Relaxed structures: Pm-3m ScRh3(100) on Cmc21 Bi2GeO5(100)

2 cells of ScRh3(100) on 1 of Bi2GeO5(100), with [01-1] along [001]; the film is strained by −0.3% and −2.7% in the plane and +1.8% along its normal. The learned potential PET-MAD placed the film on the substrate, for up to three pairs of terminations. DFT then relaxed up to 6 Å on each side of the interface, with the rest of the substrate held and the rest of the film rigid, and the same atoms of each slab alone.

The interface (12 Bi, 6 Ge, 30 O, 18 Rh and 6 Sc atoms), relaxed in r2SCAN+rVV10:
72
Lattice="5.356 0 0 0 5.4836 0 0 0 48" pbc="T T F"
O 4.488 0.635 6.775
O 1.809 4.865 6.772
Bi 2.648 1.027 7.666
Bi 5.326 4.469 7.662
O 0.733 0.476 9.154
O 3.412 5.013 9.151
O 3.947 2.351 9.986
O 1.27 3.139 9.983
Ge 0.226 1.696 10.273
Ge 2.904 3.795 10.271
O 0.362 1.156 11.92
O 3.04 4.335 11.918
Bi 2.695 1.226 12.918
Bi 0.017 4.258 12.918
O 4.139 0.052 14.188
O 1.461 2.69 14.217
O 4.139 2.794 14.217
O 1.461 5.431 14.188
Bi 0.017 1.516 15.487
Bi 2.695 3.968 15.487
O 3.13 1.806 16.6
O 0.452 3.678 16.6
O 1.132 0.492 18.12
Ge 2.844 1.027 18.12
Ge 0.166 4.457 18.12
O 3.81 4.992 18.12
O 3.13 1.806 19.64
O 0.452 3.678 19.64
Bi 0.017 1.516 20.753
Bi 2.695 3.968 20.753
O 1.461 2.69 22.023
O 4.139 2.794 22.023
O 4.139 0.052 22.053
O 1.461 5.431 22.053
Bi 2.695 1.226 23.323
Bi 0.017 4.258 23.323
O 0.399 0.956 24.378
O 3.171 4.533 24.476
Ge 0.17 1.703 25.922
O 1.131 3.206 25.857
O 3.792 2.185 26.029
Ge 2.833 3.709 25.953
O 0.543 0.832 27.367
O 3.095 4.459 27.492
Bi 2.59 0.87 28.334
Bi 0.224 3.365 29.192
O 1.421 5.187 29.767
O 3.902 0.266 30.15
Sc 2.865 4.219 31.119
Sc 0.206 0.598 31.259
Rh 2.909 1.353 31.723
Rh 0.153 3.324 31.768
Rh 1.547 5.056 33.44
Rh 4.204 5.051 33.483
Rh 1.546 2.314 33.643
Rh 4.186 2.318 33.701
Sc 0.193 0.915 35.541
Rh 2.866 0.959 35.582
Rh 0.165 3.705 35.567
Sc 2.841 3.74 35.558
Rh 1.519 2.329 37.529
Rh 4.197 2.329 37.529
Rh 1.518 5.07 37.529
Rh 4.197 5.071 37.529
Sc 0.181 0.961 39.476
Rh 2.858 0.958 39.499
Rh 0.18 3.7 39.499
Sc 2.859 3.703 39.476
Rh 1.522 2.326 41.372
Rh 4.198 2.326 41.373
Rh 1.52 5.068 41.373
Rh 4.2 5.068 41.372

The strained slab of Pm-3m ScRh3(100) alone (18 Rh and 6 Sc atoms), relaxed in r2SCAN+rVV10:
24
Lattice="5.356 0 0 0 5.4836 0 0 0 23.04" pbc="T T F"
Sc 0.149 0.919 6.582
Sc 2.827 3.661 6.582
Rh 2.827 0.919 6.721
Rh 0.149 3.661 6.721
Rh 1.488 2.289 8.605
Rh 4.165 2.29 8.605
Rh 1.488 5.032 8.605
Rh 4.165 5.031 8.605
Sc 0.148 0.919 10.568
Rh 2.826 0.918 10.601
Rh 0.148 3.66 10.601
Sc 2.826 3.66 10.568
Rh 1.487 2.29 12.549
Rh 4.164 2.29 12.549
Rh 1.486 5.031 12.549
Rh 4.165 5.032 12.549
Sc 0.149 0.922 14.496
Rh 2.826 0.919 14.52
Rh 0.148 3.661 14.52
Sc 2.827 3.664 14.496
Rh 1.49 2.287 16.392
Rh 4.166 2.288 16.393
Rh 1.488 5.029 16.393
Rh 4.168 5.029 16.392

The interface (12 Bi, 6 Ge, 30 O, 18 Rh and 6 Sc atoms), relaxed in r2SCAN+rVV10:
72
Lattice="5.356 0 0 0 5.4836 0 0 0 48" pbc="T T F"
O 4.488 0.635 6.861
O 1.809 4.865 6.859
Bi 5.326 4.469 7.748
Bi 2.648 1.027 7.753
O 0.733 0.476 9.24
O 3.412 5.013 9.238
O 3.947 2.351 10.072
O 1.27 3.139 10.07
Ge 0.226 1.696 10.359
Ge 2.904 3.795 10.357
O 0.362 1.156 12.006
O 3.04 4.335 12.004
Bi 2.695 1.226 13.004
Bi 0.017 4.258 13.004
O 4.139 0.052 14.274
O 1.461 2.69 14.304
O 4.139 2.794 14.304
O 1.461 5.431 14.274
Bi 0.017 1.516 15.574
Bi 2.695 3.968 15.574
O 3.13 1.806 16.687
O 0.452 3.678 16.687
O 1.132 0.492 18.207
Ge 2.844 1.027 18.207
Ge 0.166 4.457 18.207
O 3.81 4.992 18.207
O 3.13 1.806 19.727
O 0.452 3.678 19.727
Bi 0.017 1.516 20.84
Bi 2.695 3.968 20.84
O 4.139 0.052 22.139
O 1.461 2.69 22.11
O 4.139 2.794 22.11
O 1.461 5.431 22.139
Bi 2.695 1.226 23.409
Bi 0.017 4.258 23.409
O 0.274 1.134 24.341
O 3.096 4.418 24.495
Ge 0.193 1.661 25.993
Ge 2.862 3.747 26.074
O 1.202 3.132 26.191
O 3.878 2.259 26.314
O 0.745 0.482 27.117
O 3.267 4.734 27.445
Bi 2.49 1.077 28.495
Bi 5.135 4.198 28.955
O 4.476 0.715 29.376
O 1.724 4.985 29.781
Rh 1.635 3.519 31.339
Rh 4.311 0.826 31.411
Rh 1.569 0.913 31.371
Rh 4.294 3.561 31.424
Rh 0.311 2.205 33.32
Sc 0.314 4.933 33.333
Rh 2.99 4.969 33.316
Sc 2.97 2.195 33.367
Rh 1.633 0.831 35.294
Rh 4.309 0.841 35.299
Rh 1.626 3.569 35.307
Rh 4.298 3.58 35.298
Rh 0.281 2.205 37.276
Sc 2.959 2.207 37.26
Sc 0.281 4.949 37.26
Rh 2.959 4.947 37.276
Rh 1.623 0.834 39.235
Rh 4.3 0.832 39.234
Rh 1.622 3.574 39.234
Rh 4.301 3.576 39.235
Rh 0.287 2.205 41.161
Sc 2.965 2.206 41.189
Sc 0.287 4.948 41.189
Rh 2.965 4.947 41.161

The strained slab of Pm-3m ScRh3(100) alone (18 Rh and 6 Sc atoms), relaxed in r2SCAN+rVV10:
24
Lattice="5.356 0 0 0 5.4836 0 0 0 23.04" pbc="T T F"
Rh 1.627 0.897 6.648
Rh 4.305 0.897 6.648
Rh 1.627 3.639 6.648
Rh 4.305 3.639 6.648
Sc 2.966 2.268 8.528
Sc 0.288 5.01 8.528
Rh 0.288 2.268 8.56
Rh 2.966 5.01 8.56
Rh 1.627 0.897 10.507
Rh 4.304 0.897 10.507
Rh 1.626 3.639 10.507
Rh 4.305 3.639 10.507
Rh 0.287 2.268 12.48
Sc 2.965 2.27 12.464
Sc 0.287 5.011 12.464
Rh 2.965 5.01 12.48
Rh 1.629 0.897 14.439
Rh 4.306 0.895 14.438
Rh 1.628 3.637 14.438
Rh 4.307 3.639 14.439
Rh 0.293 2.268 16.365
Sc 2.971 2.269 16.393
Sc 0.293 5.011 16.393
Rh 2.971 5.01 16.365
